Relaxed structures: R-3c NdAlO3(10-14) on Pm-3m SrTiO3(110)

1 cell of NdAlO3(10-14) on 2 of SrTiO3(110), with [1-210] along [1-10]; the film is strained by +4.2% and +3.8% in the plane and −2.0% along its normal. The learned potential PET-MAD placed the film on the substrate, for up to three pairs of terminations. DFT then relaxed up to 6 Å on each side of the interface, with the rest of the substrate held and the rest of the film rigid, and the same atoms of each slab alone.

The interface (14 Al, 14 Nd, 84 O, 14 Sr and 14 Ti atoms), relaxed in r2SCAN+rVV10:
140
Lattice="0 5.5182 0 -7.804 0 0 0 0 50.4" pbc="T T F"
O -5.85 4.438 6.732
O -1.948 4.438 6.732
O -7.802 2.602 7.638
O -3.9 2.602 7.638
Sr -7.802 0.075 7.814
Sr -3.901 0.075 7.814
Ti -5.852 3.034 7.761
Ti -1.95 3.034 7.761
O -5.852 1.203 9.051
O -1.95 1.203 9.051
O -5.854 3.964 9.311
O -1.952 3.964 9.311
Ti -5.851 0.065 10.538
Ti -1.949 0.065 10.538
O -3.902 5.502 10.546
O 0 5.502 10.546
Sr -7.803 2.793 10.585
Sr -3.901 2.793 10.585
O -5.853 1.38 11.931
O -1.951 1.38 11.931
O -5.853 4.139 11.931
O -1.951 4.139 11.931
Sr -3.902 0 13.311
Sr 0 0 13.311
Ti -5.853 2.759 13.311
O -3.902 2.759 13.311
Ti -1.951 2.759 13.311
O 0 2.759 13.311
O -5.853 1.38 14.69
O -1.951 1.38 14.69
O -5.853 4.139 14.69
O -1.951 4.139 14.69
Ti -5.853 0 16.07
O -3.902 0 16.07
Ti -1.951 0 16.07
O 0 0 16.07
Sr -3.902 2.759 16.07
Sr 0 2.759 16.07
O -5.853 1.38 17.45
O -1.951 1.38 17.45
O -5.853 4.139 17.45
O -1.951 4.139 17.45
Sr -3.902 0 18.829
Sr 0 0 18.829
Ti -5.853 2.759 18.829
O -3.902 2.759 18.829
Ti -1.951 2.759 18.829
O 0 2.759 18.829
O -5.842 1.334 20.162
O -1.97 1.417 20.245
O -5.88 4.1 20.245
O -1.929 4.183 20.163
Ti -5.835 0.005 21.591
O -0.006 0.06 21.606
Sr -7.788 2.757 21.571
Sr -3.888 2.761 21.568
O -3.907 5.456 21.576
Ti -1.938 5.514 21.59
O -5.778 1.476 22.868
O -1.91 4.041 22.871
O -2.04 1.311 23.036
O -5.912 4.205 23.038
Sr -3.88 0 24.334
Ti -1.938 2.788 24.349
Sr -7.779 5.513 24.331
O -0.013 2.609 24.372
Ti -5.844 2.726 24.353
O -3.915 2.902 24.434
O -5.761 1.235 25.565
O -1.81 4.27 25.571
O -2.084 1.519 25.849
O -6.032 3.991 25.844
Al -5.868 0.004 27.001
Nd -0.001 2.717 27.017
Nd -3.882 2.789 27.023
O -3.928 5.244 27.027
Al -1.976 5.502 27.009
O -0.027 0.259 27.092
O -5.672 1.58 28.118
O -1.829 3.92 28.116
O -2.195 1.196 28.464
O -6.034 4.316 28.462
O -0.038 2.498 29.542
Nd -0.03 0.015 29.587
Al -5.894 2.749 29.593
Al -1.981 2.755 29.597
O -3.936 3.005 29.641
Nd -3.969 5.495 29.583
O -5.807 1.169 30.693
O -1.806 4.337 30.709
O -2.083 1.587 31.079
O -6.087 3.921 31.057
O -3.997 5.354 32.112
Nd -0.06 2.743 32.176
Nd -3.956 2.764 32.19
Al -5.907 5.511 32.183
Al -2.005 5.512 32.184
O -0.013 0.15 32.253
O -5.745 1.56 33.313
O -1.985 3.99 33.305
O -2.192 1.184 33.641
O -5.954 4.273 33.645
O -0.124 2.594 34.697
Nd -0.084 0.005 34.775
Al -5.937 2.752 34.768
Al -2.035 2.752 34.768
O -3.944 2.909 34.837
Nd -3.992 5.502 34.76
O -5.916 1.231 35.89
O -1.873 4.319 35.898
O -2.082 1.514 36.23
O -6.124 3.943 36.225
Nd -0.12 2.743 37.345
O -4.056 5.354 37.281
O -0.072 0.15 37.422
Nd -4.016 2.764 37.36
Al -5.966 5.511 37.352
Al -2.065 5.512 37.353
O -5.839 1.574 38.476
O -2.031 3.933 38.46
O -2.181 1.189 38.861
O -6.009 4.309 38.872
Nd -0.111 0.008 39.983
O -0.126 2.645 39.972
Al -2.074 2.748 39.99
Al -5.965 2.757 39.989
Nd -4.032 5.498 39.993
O -4.018 2.859 40.051
O -5.935 1.199 41.009
O -1.989 4.306 41.006
O -2.123 1.513 41.624
O -6.057 3.995 41.618
Al -5.977 0.219 42.525
Al -2.054 5.293 42.516
O -0.131 0.083 42.606
O -4.039 5.422 42.568
Nd -0.138 2.729 42.693
Nd -4.039 2.789 42.688
O -5.939 1.697 43.587
O -2.045 3.819 43.584

The strained slab of R-3c NdAlO3(10-14) alone (14 Al, 14 Nd and 42 O atoms), relaxed in r2SCAN+rVV10:
70
Lattice="0 5.5182 0 -7.804 0 0 0 0 30.72" pbc="T T F"
O -2.009 1.692 6.64
O -5.92 3.803 6.635
Nd -7.792 2.686 7.535
Nd -3.886 2.814 7.533
O -3.893 5.344 7.625
O -7.795 0.146 7.665
Al -1.986 0.214 7.679
Al -5.865 5.281 7.67
O -5.73 1.547 8.527
O -1.862 3.948 8.53
O -2.078 1.149 9.214
O -5.934 4.349 9.208
O -0.008 2.579 10.086
Nd -0.009 0.027 10.17
Al -5.871 2.741 10.167
Al -1.955 2.759 10.166
O -3.904 2.918 10.174
Nd -3.932 5.477 10.183
O -5.807 1.15 11.236
O -1.824 4.354 11.252
O -2.016 1.631 11.713
O -6.013 3.866 11.696
O -3.965 5.351 12.703
O -7.784 0.147 12.844
Nd -0.028 2.74 12.767
Nd -3.924 2.761 12.781
Al -5.875 5.508 12.774
Al -1.973 5.509 12.775
O -5.713 1.557 13.904
O -1.953 3.987 13.896
O -2.16 1.181 14.232
O -5.922 4.27 14.236
O -0.092 2.592 15.288
Nd -0.052 0.002 15.366
Al -5.905 2.75 15.359
Al -2.002 2.749 15.359
O -3.912 2.906 15.428
Nd -3.96 5.499 15.352
O -5.884 1.228 16.481
O -1.841 4.316 16.489
O -2.05 1.511 16.821
O -6.092 3.941 16.817
Nd -0.088 2.74 17.936
O -4.024 5.351 17.872
Al -5.934 5.508 17.944
Al -2.033 5.509 17.944
O -0.04 0.147 18.013
Nd -3.983 2.761 17.951
O -5.807 1.571 19.067
O -1.999 3.931 19.051
O -2.149 1.186 19.452
O -5.977 4.306 19.464
Nd -0.079 0.005 20.575
O -0.093 2.643 20.563
Al -2.042 2.745 20.581
Al -5.933 2.754 20.58
O -3.986 2.856 20.643
Nd -4 5.495 20.585
O -5.903 1.196 21.6
O -1.957 4.303 21.597
O -2.091 1.511 22.216
O -6.025 3.992 22.209
Al -5.945 0.217 23.116
Al -2.022 5.29 23.107
O -0.098 0.081 23.198
O -4.007 5.42 23.159
Nd -0.106 2.727 23.284
Nd -4.007 2.787 23.279
O -5.907 1.694 24.179
O -2.013 3.816 24.175
